Relaxed point defects in N6S5 (C2/c)

Each is one defect in a periodic cell, named by the atoms that it adds and removes. Nearby atoms may have rearranged, and its site needn't be the most stable one. Unless it was free, the lattice is the bulk crystal's, which may come from another functional.

One interstitial C atom (CN36S30), loosely relaxed in r2SCAN+rVV10:
67
Lattice="-6.602 0 -6.9225 0 11.0276 0 6.4014 5.5138 -7.2373" pbc="T T T"
C -0.099 6.705 -13.14
S -1.134 5.982 -12.119
N 1.835 14.861 -11.915
S 0.26 10.443 -11.749
N 2.131 7.013 -10.768
N -1.157 6.893 -10.726
N -2.183 12.473 -10.709
S 2.686 14.158 -10.73
N -0.128 9.442 -10.593
S -1.458 8.432 -10.549
S -0.866 13.41 -10.516
N 3.162 9.427 -10.178
N -1.395 3.889 -9.972
S 1.488 6.262 -9.503
N -4.326 7.325 -9.439
S -2.788 11.685 -9.446
N 0.009 12.686 -9.359
S 2.601 10.139 -8.935
S -1.936 4.566 -8.704
N 0.796 7.138 -8.355
N 5.162 12.74 -8.393
S 3.646 6.277 -8.296
N -3.506 12.546 -8.311
S -4.929 6.501 -8.21
S -0.651 11.743 -8.239
N 2.02 9.459 -7.685
N -2.406 3.82 -7.442
N 5.347 9.545 -7.265
S 6.046 13.535 -7.285
N 0.934 3.983 -7.226
S 1.628 7.881 -7.188
S -2.73 2.196 -7.064
S -6.12 3.751 -7.054
N -3.244 9.461 -7.103
S 2.328 14.179 -7.137
N 3.016 7.062 -7.048
S -1.848 8.642 -6.976
N -1.307 12.45 -6.958
N -5.522 7.274 -6.936
N -5.746 1.743 -6.632
N 1.972 12.596 -6.647
N -2.235 7.063 -6.483
N 3.188 3.859 -5.965
S 0.351 4.762 -5.952
S 4.662 10.161 -5.884
N -5.353 4.339 -5.814
N -1.018 9.388 -5.8
S -3.878 10.217 -5.836
S 1.48 11.917 -5.359
S -2.782 6.364 -5.227
N -0.325 3.904 -4.777
S 2.527 4.762 -4.817
N 4.188 9.136 -4.794
S -1.734 10.259 -4.659
N 0.961 12.641 -4.105
N -3.328 7.061 -3.969
N -0.039 7.161 -3.651
S 0.547 3.181 -3.618
S 1.335 8.022 -3.642
N 1.929 4.03 -3.516
S -2.881 2.32 -3.414
N -2.336 9.492 -3.382
N 1.008 9.595 -3.104
S -0.569 6.387 -2.348
N -2.038 1.608 -2.221
S 0.475 10.299 -1.847
N -0.081 9.609 -0.588

One interstitial C atom (CN36S30, charge +1, atomic moments summing to 0.7 μB), loosely relaxed in r2SCAN+rVV10:
67
Lattice="-6.602 0 -6.9225 0 11.0276 0 6.4014 5.5138 -7.2373" pbc="T T T"
N -0.173 6.852 -13.503
N 1.11 9.536 -12.762
S -0.887 6.185 -11.957
N 1.871 15.023 -11.867
S 0.267 10.458 -11.668
N -1.34 7.165 -10.802
S 2.762 14.246 -10.752
N -2.146 12.574 -10.713
N 1.927 7.272 -10.642
S -1.734 8.708 -10.638
N -0.372 9.641 -10.491
S -0.802 13.466 -10.492
N 3.016 9.698 -10.154
N -1.259 3.963 -9.923
S -2.79 11.751 -9.49
S 1.612 6.325 -9.426
N 0.032 12.708 -9.323
N -4.294 7.109 -9.236
S 4.215 6.305 -8.949
S 2.606 10.367 -8.808
S -1.888 4.604 -8.678
N 5.124 12.665 -8.466
N -3.572 12.564 -8.355
S -0.689 11.798 -8.215
S -5.039 6.251 -8.111
N 1.306 6.927 -7.989
N 2.007 9.52 -7.626
N -2.496 3.854 -7.481
N 4.09 6.765 -7.375
N 5.604 9.557 -7.328
S 5.965 13.375 -7.272
S -2.812 2.234 -7.106
N 0.841 3.845 -7.122
S -1.987 8.569 -7.106
N -3.355 9.439 -7.134
S 2.275 14.121 -7.13
S 1.57 8.143 -7.036
N -1.384 12.509 -6.955
S -5.966 3.444 -6.805
N -5.662 6.994 -6.831
C 5.138 6.674 -6.634
N -2.307 7.021 -6.503
N 2.048 12.542 -6.533
N 3.201 3.912 -6.075
S 4.823 10.326 -6.086
N -1.03 9.321 -6.028
S -3.855 10.281 -5.86
S 0.308 4.662 -5.85
S 1.505 11.874 -5.26
S -2.853 6.382 -5.215
N 4.138 9.344 -5.055
S 2.571 4.754 -4.867
S -1.617 10.202 -4.828
N -0.285 3.858 -4.597
N -3.404 7.13 -3.99
N 0.968 12.588 -4.009
S -3.169 2.716 -3.61
N 0.084 7.077 -3.643
S 0.685 3.151 -3.499
N 2.077 3.981 -3.547
S 1.493 7.862 -3.497
N -2.185 9.452 -3.529
N 1.164 9.444 -2.99
N -2.01 1.943 -2.766
S -0.581 6.305 -2.4
S 0.612 10.122 -1.73
N -0.021 9.424 -0.51

One interstitial C atom (CN36S30, charge +4), loosely relaxed in r2SCAN+rVV10:
67
Lattice="-6.602 0 -6.9225 0 11.0276 0 6.4014 5.5138 -7.2373" pbc="T T T"
N 0.724 10.031 -13.052
S -0.354 6.209 -12.518
N -1.399 7.09 -11.867
S -0.136 10.68 -11.825
S -1.656 8.49 -10.907
S 2.599 14.073 -10.863
N -0.435 9.519 -10.746
N 3.369 9.609 -10.386
S 1.751 6.324 -10.264
N -2.04 12.449 -10.306
S -0.764 13.409 -9.925
N -1.353 3.803 -9.28
N 0.935 7.188 -9.262
S 2.591 10.265 -9.219
S -2.748 11.514 -9.232
S 3.884 6.443 -8.837
N 0.003 12.59 -8.742
S -2.434 4.421 -8.407
S -4.952 6.452 -8.19
N 1.821 9.46 -8.164
N -3.737 12.318 -8.202
N 5.137 12.707 -8.034
S 1.564 7.822 -7.856
N 3.003 7.103 -7.721
S -0.78 11.715 -7.689
N 5.066 9.467 -7.262
N -3.178 3.634 -7.229
N -2.954 9.132 -7.236
S 6.158 13.582 -7.102
S -3.085 2.064 -7.009
S -6.387 3.868 -7.038
S 2.273 14.3 -7.021
N -5.412 7.312 -6.923
S -1.56 8.341 -6.949
N 0.85 4.019 -6.742
N -1.688 12.543 -6.578
N 2.12 12.689 -6.499
N -2 6.807 -6.41
S -3.676 9.961 -6.074
N 3.328 4.023 -6.03
S 4.311 10.268 -6.005
N -5.506 1.473 -5.93
N -0.83 9.142 -5.744
C -4.309 1.749 -5.517
S 0.508 4.799 -5.393
S 1.608 11.947 -5.256
S -2.783 6.216 -5.225
N -4.533 9.284 -4.902
N 3.83 9.271 -4.876
S 2.876 4.749 -4.688
S -1.641 10.038 -4.69
N -3.831 1.721 -4.279
N 0.045 3.959 -4.084
N -3.487 6.971 -4.082
N 1.176 12.579 -3.922
S -2.274 2.829 -3.774
S 1.135 7.914 -3.621
N 2.513 3.832 -3.395
N -0.301 7.204 -3.415
N -2.402 9.357 -3.447
S 1.096 3.067 -3.22
N 1.04 9.513 -3.059
N -1.74 1.845 -2.671
N 2.157 7.142 -2.613
S -0.755 6.413 -2.106
S 0.466 10.243 -1.84
N -0.112 9.611 -0.555

One interstitial Ag atom (AgN36S30, charge +1), loosely relaxed in r2SCAN+rVV10:
67
Lattice="-6.602 0 -6.9225 0 11.0276 0 6.4014 5.5138 -7.2373" pbc="T T T"
N -0.143 7.078 -13.612
S -0.687 6.373 -12.354
N 1.852 14.954 -11.902
S 0.218 10.315 -11.815
N -1.277 7.063 -11.115
N -2.201 12.527 -10.769
N 2.186 6.928 -10.723
S 2.723 14.29 -10.71
S -1.7 8.628 -10.636
S -0.856 13.425 -10.628
N -0.339 9.523 -10.546
N 3.182 9.349 -10.225
N -1.296 3.95 -10.069
S -2.777 11.687 -9.533
N 0.036 12.689 -9.49
S 1.501 6.219 -9.448
N 4.369 7.053 -9.312
N -4.288 7.169 -9.298
S 2.641 10.116 -8.988
S -1.833 4.601 -8.791
N 0.804 7.157 -8.354
S -0.594 11.743 -8.363
N -3.492 12.507 -8.35
N 5.198 12.624 -8.337
S 3.615 6.199 -8.177
S -4.931 6.332 -8.091
N 2.094 9.45 -7.72
N -2.343 3.82 -7.554
N 5.347 9.425 -7.32
S -2.655 2.159 -7.168
N 1.076 3.977 -7.228
S 1.63 7.898 -7.176
S 6.064 13.418 -7.215
N -3.234 9.549 -7.092
N -1.234 12.452 -7.068
S 2.47 14.174 -7.089
N 2.972 7.011 -6.959
S -1.8 8.817 -6.987
S -6.248 3.132 -6.904
N -5.52 7.111 -6.818
N 2.091 12.589 -6.636
N -2.025 7.223 -6.453
S 4.689 10.188 -6.066
S 0.437 4.731 -5.967
N 3.274 3.869 -5.877
N -0.988 9.571 -5.799
S -3.889 10.312 -5.838
N -5.43 3.938 -5.726
Ag -3.204 4.296 -5.38
S 1.524 11.88 -5.393
S -2.454 6.593 -5.123
N 4.031 9.325 -4.894
N -0.306 3.847 -4.841
S 2.549 4.723 -4.734
S -1.727 10.415 -4.656
N 0.945 12.57 -4.145
N -3.195 7.223 -3.936
S 0.526 3.106 -3.649
N 0.023 7.028 -3.573
N 1.898 3.952 -3.481
S 1.41 7.874 -3.528
N -2.311 9.646 -3.371
S -2.809 2.185 -3.316
N 1.065 9.458 -3.036
S -0.528 6.256 -2.274
S 0.51 10.164 -1.786
N -0.029 9.479 -0.518

One interstitial Ag atom (AgN36S30, charge +3), loosely relaxed in r2SCAN+rVV10:
67
Lattice="-6.602 0 -6.9225 0 11.0276 0 6.4014 5.5138 -7.2373" pbc="T T T"
N 0.221 7.13 -13.549
S -0.488 6.406 -12.382
S 0.61 10.302 -11.675
N 1.844 14.89 -11.722
N -1.177 7.089 -11.191
N -2.168 12.631 -11.008
S -1.529 8.679 -10.762
S -0.997 13.686 -10.625
S 2.789 14.202 -10.602
N 2.141 6.734 -10.494
N -0.101 9.449 -10.537
N 3.304 9.142 -10.398
N -1.817 4.018 -9.893
S -2.746 11.653 -9.885
N -0.072 12.927 -9.553
S 1.384 6.238 -9.157
N -4.262 7.247 -9.233
S 3.067 10.114 -9.178
N 4.331 6.913 -9.087
N -3.528 12.395 -8.684
S -0.584 11.748 -8.589
S -2.251 4.585 -8.548
N 5.135 12.724 -8.48
N 0.867 7.405 -8.183
S -5.009 6.399 -8.091
S 3.557 6.141 -7.897
N 2.628 9.52 -7.847
N -2.512 3.588 -7.353
N 5.986 9.544 -7.382
S -2.821 1.786 -7.337
N -1.352 12.214 -7.25
S 5.941 13.491 -7.292
N 0.93 3.928 -7.221
S 1.81 8.158 -7.121
S -1.964 8.833 -7.063
N -3.396 9.577 -7.014
S 2.358 14.183 -6.986
S -5.725 3.125 -6.835
N 2.988 7.102 -6.755
N -5.654 7.16 -6.831
N -2.245 7.227 -6.582
N 2.008 12.597 -6.558
S 5.212 10.302 -6.179
S 0.212 4.763 -6.077
N -1.057 9.467 -5.879
N 3.013 3.936 -5.713
S -3.952 10.264 -5.674
N -4.94 3.896 -5.527
S 1.3 11.896 -5.387
Ag -2.802 3.915 -5.261
S -2.704 6.574 -5.277
N 4.412 9.453 -5.112
N -0.645 3.866 -4.994
S -1.7 10.284 -4.663
S 2.202 4.765 -4.64
N 0.575 12.605 -4.222
N -3.225 7.145 -3.957
S 0.131 3.087 -3.69
N 0.12 7.155 -3.649
N 1.426 3.985 -3.45
S 1.515 7.993 -3.496
N -2.225 9.523 -3.35
S -2.796 1.833 -3.184
N 1.128 9.564 -3.009
S -0.507 6.378 -2.386
S 0.513 10.255 -1.777
N -0.098 9.551 -0.551

One interstitial Ag atom (AgN36S30, charge -1, atomic moments summing to 1.3 μB), loosely relaxed in r2SCAN+rVV10:
67
Lattice="-6.602 0 -6.9225 0 11.0276 0 6.4014 5.5138 -7.2373" pbc="T T T"
S -0.187 13.461 -13.95
N -0.211 7.085 -13.648
N 0.666 9.585 -13.084
S -0.702 6.314 -12.378
S -0.066 10.357 -11.857
N -1.29 6.982 -11.104
N 2.236 6.995 -10.925
S 2.667 14.206 -10.757
N -2.134 12.536 -10.658
N -0.427 9.493 -10.571
S -1.713 8.481 -10.54
N 3.121 9.458 -10.376
S -0.756 13.416 -10.44
N -1.118 3.891 -9.914
S 1.541 6.21 -9.705
N -4.298 7.19 -9.524
S -2.797 11.697 -9.469
N 0.06 12.56 -9.307
S 2.512 10.169 -9.111
S -1.757 4.605 -8.659
N 0.741 7.07 -8.625
S 3.602 6.29 -8.359
N -3.559 12.499 -8.309
S -4.738 6.396 -8.21
S -0.68 11.665 -8.216
N 1.906 9.415 -7.892
N 5.385 12.591 -7.939
N -2.459 3.783 -7.462
S 1.477 7.873 -7.419
N 1.214 3.989 -7.275
N 2.854 7.031 -7.152
N 4.968 9.292 -7.23
S 2.56 14.113 -7.17
S -2.751 2.196 -7.101
N -2.991 9.517 -7.069
N -1.345 12.421 -6.965
S -6.552 3.128 -6.944
N -5.156 7.219 -6.898
S -1.594 8.708 -6.83
N 2.108 12.563 -6.673
N -1.889 7.166 -6.359
S 0.624 4.78 -6.013
N 3.444 14.811 -5.999
S 4.347 10.019 -5.942
S -3.755 10.281 -5.884
Ag -3.634 4.577 -5.654
N -0.868 9.53 -5.606
S 1.524 11.883 -5.422
S -2.339 6.511 -4.989
N -0.116 3.945 -4.859
S 2.798 4.668 -4.827
N -4.511 9.425 -4.762
N 3.853 9.148 -4.699
S -1.7 10.389 -4.547
N 0.997 12.603 -4.168
N -3.272 7.169 -3.883
S 0.697 3.17 -3.688
N 2.125 3.926 -3.57
S 1.23 7.956 -3.554
S -2.813 2.357 -3.476
N -0.159 7.168 -3.329
N -2.39 9.622 -3.317
N 1.072 9.54 -2.977
N -2.052 1.693 -2.213
S -0.528 6.314 -2.022
S 0.527 10.231 -1.715
N 0.06 9.512 -0.438

One interstitial Ag atom (AgN36S30, atomic moments summing to 0.6 μB), loosely relaxed in r2SCAN+rVV10:
67
Lattice="-6.602 0 -6.9225 0 11.0276 0 6.4014 5.5138 -7.2373" pbc="T T T"
S -0.21 13.45 -13.957
N -0.191 7.08 -13.627
N 0.687 9.584 -13.094
S -0.666 6.33 -12.363
S -0.047 10.362 -11.869
N -1.267 6.981 -11.107
N 2.235 6.967 -10.911
S 2.651 14.221 -10.755
N -2.109 12.552 -10.664
N -0.411 9.494 -10.583
S -1.706 8.509 -10.537
N 3.123 9.439 -10.392
S -0.718 13.391 -10.445
N -1.113 3.9 -9.916
S 1.542 6.192 -9.681
N -4.297 7.205 -9.526
S -2.775 11.709 -9.475
N 0.08 12.564 -9.297
S 2.524 10.154 -9.119
S -1.84 4.594 -8.737
N 0.735 7.063 -8.613
S 3.6 6.281 -8.343
N -3.543 12.517 -8.32
S -4.753 6.408 -8.218
S -0.668 11.67 -8.207
N 5.375 12.575 -7.957
N 1.919 9.413 -7.892
N -2.453 3.811 -7.512
S 1.479 7.875 -7.415
N 1.177 3.972 -7.274
N 4.988 9.286 -7.234
S 2.536 14.11 -7.168
S -2.739 2.185 -7.103
N 2.851 7.027 -7.139
N -2.987 9.506 -7.073
N -1.335 12.433 -6.957
S -6.536 3.147 -6.949
N -5.17 7.219 -6.9
S -1.586 8.717 -6.822
N 2.098 12.559 -6.649
N -1.861 7.159 -6.315
N 3.42 3.801 -6.008
S 0.596 4.776 -6.016
S 4.362 10.023 -5.951
S -3.756 10.275 -5.89
Ag -3.586 4.539 -5.628
N -0.873 9.535 -5.597
S 1.52 11.893 -5.389
S -2.34 6.524 -4.967
N -0.146 3.95 -4.855
S 2.761 4.691 -4.848
N -4.517 9.419 -4.769
N 3.871 9.155 -4.702
S -1.713 10.389 -4.537
N 0.984 12.621 -4.144
N -3.268 7.168 -3.878
S 0.671 3.19 -3.676
N 2.103 3.95 -3.58
S 1.229 7.955 -3.567
S -2.809 2.332 -3.471
N -0.158 7.161 -3.342
N -2.403 9.616 -3.309
N 1.056 9.538 -2.985
N -2.053 1.682 -2.199
S -0.522 6.301 -2.034
S 0.514 10.222 -1.72
N 0.044 9.5 -0.446

One interstitial Ag atom (AgN36S30, charge +2, atomic moments summing to 0.8 μB), loosely relaxed in r2SCAN+rVV10:
67
Lattice="-6.602 0 -6.9225 0 11.0276 0 6.4014 5.5138 -7.2373" pbc="T T T"
N 0.13 7.145 -13.556
S -0.538 6.419 -12.371
N 1.816 14.938 -11.819
S 0.511 10.342 -11.693
N -1.175 7.101 -11.148
N -2.181 12.554 -10.925
S -1.555 8.682 -10.702
S 2.701 14.25 -10.651
N 2.211 6.806 -10.582
S -0.928 13.541 -10.622
N -0.159 9.509 -10.509
N 3.292 9.223 -10.276
N -1.579 3.987 -9.983
S -2.793 11.633 -9.768
N -0.056 12.791 -9.494
S 1.458 6.189 -9.298
N -4.261 7.23 -9.285
N 4.372 6.96 -9.128
S 2.862 10.097 -9.047
S -2.084 4.578 -8.668
N -3.599 12.416 -8.619
S -0.666 11.723 -8.462
N 5.175 12.697 -8.424
N 0.832 7.247 -8.267
S -4.957 6.385 -8.111
S 3.583 6.131 -7.996
N 2.363 9.47 -7.747
N -2.552 3.679 -7.472
S -2.883 1.949 -7.318
N 0.99 3.926 -7.26
N 5.823 9.545 -7.347
S 6.014 13.467 -7.264
N -1.428 12.32 -7.175
S 1.693 7.998 -7.13
S -1.858 8.84 -7.004
N -3.3 9.565 -7.045
S 2.402 14.152 -7.048
S -5.843 3.171 -6.815
N 2.952 7.017 -6.821
N -5.573 7.151 -6.842
N 2.036 12.567 -6.608
N -2.114 7.237 -6.503
S 0.29 4.744 -6.085
S 5.07 10.291 -6.129
N 3.103 3.885 -5.789
N -1.016 9.542 -5.808
S -3.925 10.294 -5.757
N -5.06 3.946 -5.55
S 1.373 11.873 -5.405
Ag -2.822 4.039 -5.268
S -2.609 6.607 -5.2
N -0.547 3.858 -4.996
N 4.317 9.423 -5.033
S 2.314 4.735 -4.703
S -1.74 10.356 -4.634
N 0.676 12.585 -4.228
N -3.266 7.183 -3.943
S 0.234 3.092 -3.727
N 0.081 7.117 -3.625
N 1.561 3.966 -3.497
S 1.472 7.963 -3.524
N -2.314 9.575 -3.351
S -2.755 1.992 -3.196
N 1.094 9.537 -3.03
S -0.508 6.339 -2.345
S 0.509 10.229 -1.785
N -0.056 9.534 -0.532

One interstitial Cu atom (CuN36S30, charge +1), loosely relaxed in r2SCAN+rVV10:
67
Lattice="-6.602 0 -6.9225 0 11.0276 0 6.4014 5.5138 -7.2373" pbc="T T T"
N 0.01 7.196 -13.609
S -0.595 6.469 -12.391
N 1.846 14.858 -11.891
S 0.189 10.446 -11.794
N -1.267 7.145 -11.188
N 2.15 6.795 -10.796
S -1.743 8.698 -10.727
S 2.717 14.179 -10.709
N 3.15 9.27 -10.631
N -0.408 9.623 -10.565
N -2.174 12.588 -10.647
S -0.88 13.541 -10.393
N -1.432 3.949 -9.66
S 1.513 6.176 -9.451
S -2.768 11.686 -9.466
S 2.755 10.101 -9.356
N -4.321 7.166 -9.328
N 0.026 12.716 -9.329
S -2.006 4.558 -8.385
N 0.878 7.201 -8.393
N 5.153 12.693 -8.361
S 3.699 6.242 -8.281
S -0.614 11.712 -8.258
N -3.52 12.453 -8.271
S -4.993 6.333 -8.137
N 2.344 9.474 -8.02
N 5.484 9.523 -7.376
S 1.779 8.018 -7.33
N -2.521 3.715 -7.163
S 6.042 13.454 -7.233
N 1.062 4.03 -7.135
N 3.093 7.095 -7.075
N -3.263 9.444 -7.104
S 2.459 14.225 -7.053
S -2.755 1.983 -6.985
S -1.856 8.651 -7.024
S -6.113 3.257 -6.885
N -5.561 7.115 -6.856
N -1.29 12.358 -6.946
N 2.091 12.635 -6.597
N -2.189 7.071 -6.508
S 4.735 10.271 -6.165
N 3.317 3.92 -5.88
S 0.464 4.779 -5.849
N -1.002 9.367 -5.848
S -3.886 10.199 -5.83
N -5.367 4.083 -5.658
Cu -3.388 4.342 -5.43
S 1.534 11.918 -5.356
S -2.7 6.433 -5.213
N 4.043 9.395 -5.027
N -0.233 3.888 -4.705
S 2.642 4.758 -4.694
S -1.689 10.235 -4.691
N 1.002 12.596 -4.081
N -3.293 7.092 -3.963
S 0.639 3.139 -3.554
N -0.017 7.081 -3.597
S -2.838 2.056 -3.53
S 1.386 7.895 -3.55
N 2.027 3.968 -3.436
N -2.294 9.494 -3.399
N 1.067 9.483 -3.053
S -0.589 6.319 -2.304
N -2.027 1.563 -2.248
S 0.526 10.191 -1.799
N -0.02 9.512 -0.531

One interstitial Cu atom (CuN36S30, charge +3), loosely relaxed in r2SCAN+rVV10:
67
Lattice="-6.602 0 -6.9225 0 11.0276 0 6.4014 5.5138 -7.2373" pbc="T T T"
N -0.107 7.114 -13.483
N 0.923 9.535 -12.931
S -0.679 6.403 -12.237
S 0.244 10.349 -11.737
N -1.268 7.083 -10.993
N 2.751 7.062 -10.907
S 2.637 14.114 -10.811
N -2.07 12.533 -10.69
S -1.604 8.65 -10.436
N -0.245 9.543 -10.429
S -0.701 13.31 -10.328
N 3.259 9.51 -10.077
N -1.08 3.903 -10.046
S 1.907 6.196 -9.753
S -2.992 11.861 -9.585
N -4.347 7.142 -9.396
S 2.461 10.179 -8.926
N -0.16 12.627 -8.941
S -1.613 4.676 -8.834
N 0.987 7.107 -8.84
N -3.79 12.825 -8.577
N 5.217 12.632 -8.28
S -4.939 6.257 -8.192
S 3.794 6.338 -8.126
S -1.056 11.723 -8.002
N -2.386 4.011 -7.665
N 1.884 9.418 -7.728
S 1.494 7.804 -7.452
S -3.153 2.587 -7.351
N 1.084 4.036 -7.335
S 2.438 14.162 -7.298
S 6.146 13.349 -7.173
N 5.182 9.412 -7.107
N -3.157 9.484 -7.132
N 2.852 7.025 -7.046
N -5.443 7.031 -6.871
S -1.78 8.608 -6.916
S -6.355 3.207 -6.794
N -1.879 12.587 -6.83
N 2.07 12.598 -6.751
N -2.194 7.067 -6.473
N 3.384 14.87 -6.184
S -4.124 10.132 -6.079
S 0.572 4.834 -6.032
S 4.611 10.212 -5.838
N -0.999 9.391 -5.707
S 1.483 11.92 -5.504
S -2.774 6.333 -5.25
Cu -2.766 0.974 -5.25
S 2.783 4.699 -4.968
N -0.133 4.004 -4.86
N -4.544 9.387 -4.778
N 4.027 9.36 -4.607
S -1.414 10.12 -4.397
N 0.924 12.629 -4.252
N -3.347 7.06 -4.021
S 0.731 3.212 -3.728
N 2.185 3.919 -3.696
N -0.084 7.008 -3.574
S 1.314 7.836 -3.586
N -2.39 9.475 -3.349
S -2.38 2.563 -3.13
N 0.916 9.428 -3.074
S -0.583 6.24 -2.247
N -1.778 1.781 -1.886
S 0.516 10.136 -1.765
N 0.118 9.427 -0.454

One interstitial Cu atom (CuN36S30, charge -1, atomic moments summing to 1.3 μB), loosely relaxed in r2SCAN+rVV10:
67
Lattice="-6.602 0 -6.9225 0 11.0276 0 6.4014 5.5138 -7.2373" pbc="T T T"
N -0.037 7.199 -13.602
N 1.02 9.58 -12.831
S -0.667 6.452 -12.372
N 1.831 14.863 -11.939
S 0.186 10.414 -11.716
N -1.368 7.15 -11.165
N 2.21 6.853 -10.852
S 2.677 14.125 -10.761
S -1.794 8.675 -10.709
N -2.156 12.577 -10.65
N -0.451 9.585 -10.515
S -0.864 13.544 -10.337
N -1.362 3.941 -9.698
S 1.557 6.177 -9.552
S -2.804 11.7 -9.484
N -4.331 7.152 -9.344
S 2.716 10.144 -9.341
N -0.005 12.672 -9.246
N 0.866 7.126 -8.469
S -1.882 4.597 -8.37
S 3.707 6.277 -8.305
N -3.578 12.477 -8.313
N 5.202 12.717 -8.278
S -0.702 11.696 -8.193
S -4.953 6.328 -8.12
N 2.176 9.463 -8.034
S 1.713 8.02 -7.394
N 5.484 9.545 -7.338
N -2.566 3.718 -7.172
N 1.113 4.028 -7.167
S 6.129 13.477 -7.181
N 3.047 7.102 -7.112
N -3.242 9.465 -7.121
S 2.492 14.209 -7.097
S -2.843 2.077 -7.017
S -1.857 8.619 -7.007
N -1.401 12.365 -6.911
S -6.135 3.221 -6.835
N -5.487 7.126 -6.836
N 2.105 12.623 -6.643
N -2.191 7.069 -6.528
S 4.711 10.277 -6.138
N 3.37 3.872 -5.918
S 0.528 4.781 -5.88
S -3.877 10.215 -5.854
N -1.016 9.35 -5.81
Cu -3.406 4.349 -5.44
S 1.53 11.906 -5.411
S -2.573 6.398 -5.168
N 4.002 9.417 -5.002
N -0.164 3.903 -4.727
S 2.723 4.709 -4.716
S -1.723 10.228 -4.673
N 1.008 12.579 -4.129
N -3.298 7.078 -3.955
S 0.688 3.126 -3.583
N -0.044 7.087 -3.551
S -2.792 2.16 -3.55
N 2.089 3.927 -3.465
S 1.361 7.892 -3.543
N -3.159 3.793 -3.387
N -2.34 9.476 -3.396
N 1.063 9.485 -3.045
N -1.997 1.588 -2.261
S -0.597 6.333 -2.243
S 0.536 10.21 -1.794
N 0.027 9.534 -0.51

One interstitial Cu atom (CuN36S30, charge -3), loosely relaxed in r2SCAN+rVV10:
67
Lattice="-6.602 0 -6.9225 0 11.0276 0 6.4014 5.5138 -7.2373" pbc="T T T"
N -0.196 7.026 -13.672
S -0.76 6.327 -12.376
S 0.609 10.181 -11.904
N -2.297 9.446 -11.667
N 1.726 14.622 -11.643
N -1.161 7.091 -11.06
N 2.282 7.246 -10.732
S 2.893 14.04 -10.663
S -1.375 8.655 -10.578
N 0.045 9.46 -10.591
S -1.03 13.497 -10.643
N -2.402 12.615 -10.548
N -1.284 3.996 -10.07
N 3.224 9.642 -9.96
N -0.007 12.722 -9.634
S 1.561 6.425 -9.505
N -4.293 7.186 -9.342
S -2.845 11.785 -9.251
S -1.766 4.691 -8.748
S 2.608 10.381 -8.664
N 0.848 7.297 -8.397
S -0.477 11.853 -8.379
S -4.988 6.291 -8.213
S 3.663 6.378 -8.233
N -3.386 12.57 -7.959
N -2.241 3.924 -7.457
N 2.021 9.537 -7.421
S 5.914 13.355 -7.431
N 5.405 9.464 -7.27
N 1.187 4.013 -7.248
S 1.631 8.02 -7.117
S -2.281 8.609 -7.134
N -3.739 9.301 -7.066
N -0.968 12.615 -7.054
S 2.547 14.141 -7.058
S -2.394 2.368 -6.955
S -6.249 3.034 -6.958
N -5.685 7.008 -6.962
N 2.982 7.074 -6.98
N -2.371 7.064 -6.609
N 2.139 12.622 -6.582
N -1.294 9.452 -6.157
S 0.537 4.774 -5.997
S 4.906 10.268 -5.977
N -5.262 3.772 -5.885
N 3.372 3.904 -5.891
S -4.541 9.891 -5.809
S -2.763 6.293 -5.28
S 1.547 11.884 -5.324
Cu -3.465 0.587 -4.943
N -0.173 3.894 -4.867
S 2.657 4.784 -4.765
S -1.637 10.278 -4.829
N 0.993 12.636 -4.055
N -3.151 7.03 -3.939
N 0.129 7.035 -3.764
S 0.629 3.154 -3.651
S 1.475 7.964 -3.594
N 2.005 4.027 -3.513
N -2.22 9.505 -3.513
S -2.724 2.697 -3.198
N 1.065 9.471 -3.147
S -0.499 6.23 -2.531
N -1.983 1.765 -2.078
S 0.355 10.159 -1.905
N -1.263 7.046 -1.391
N -0.211 9.392 -0.643

One interstitial Cu atom (CuN36S30, atomic moments summing to 0.6 μB), loosely relaxed in r2SCAN+rVV10:
67
Lattice="-6.602 0 -6.9225 0 11.0276 0 6.4014 5.5138 -7.2373" pbc="T T T"
N 0.017 7.203 -13.612
S -0.599 6.481 -12.396
N 1.849 14.868 -11.922
S 0.181 10.443 -11.77
N -1.28 7.141 -11.191
N 2.16 6.82 -10.81
S -1.745 8.692 -10.712
N -2.16 12.586 -10.652
S 2.702 14.181 -10.729
N -0.406 9.599 -10.551
S -0.868 13.557 -10.365
N -1.379 3.944 -9.69
S 1.522 6.171 -9.484
S -2.778 11.691 -9.481
N -4.329 7.17 -9.334
S 2.726 10.102 -9.33
N 0.024 12.693 -9.294
S -1.938 4.567 -8.376
N 0.868 7.168 -8.416
N 5.169 12.709 -8.35
S 3.694 6.235 -8.291
N -3.535 12.457 -8.293
S -0.642 11.703 -8.231
S -4.985 6.334 -8.136
N 2.28 9.451 -7.986
N 5.477 9.516 -7.367
S 1.758 8.011 -7.34
S 6.061 13.467 -7.223
N -2.545 3.694 -7.148
N 1.078 4.021 -7.136
N 3.077 7.074 -7.082
N -3.255 9.444 -7.115
S 2.47 14.22 -7.063
S -2.787 2.038 -6.998
S -1.855 8.64 -7.016
S -6.11 3.264 -6.878
N -5.548 7.12 -6.854
N -1.328 12.362 -6.934
N 2.101 12.631 -6.604
N -2.207 7.064 -6.509
S 4.715 10.254 -6.157
N 3.339 3.898 -5.886
S 0.486 4.784 -5.858
N -1.008 9.359 -5.835
S -3.87 10.217 -5.849
N -5.374 4.094 -5.645
Cu -3.389 4.339 -5.409
S 1.527 11.92 -5.368
S -2.716 6.427 -5.209
N 4.032 9.376 -5.013
N -0.213 3.909 -4.705
S 2.675 4.737 -4.695
S -1.699 10.242 -4.691
N 0.988 12.596 -4.096
N -3.307 7.095 -3.959
S 0.649 3.142 -3.56
N -0.025 7.089 -3.596
S 1.378 7.901 -3.553
S -2.824 2.105 -3.535
N -3.21 3.742 -3.381
N 2.046 3.953 -3.442
N -2.308 9.496 -3.404
N 1.06 9.491 -3.06
N -2.022 1.55 -2.251
S -0.592 6.33 -2.299
S 0.532 10.206 -1.805
N -0.001 9.524 -0.532
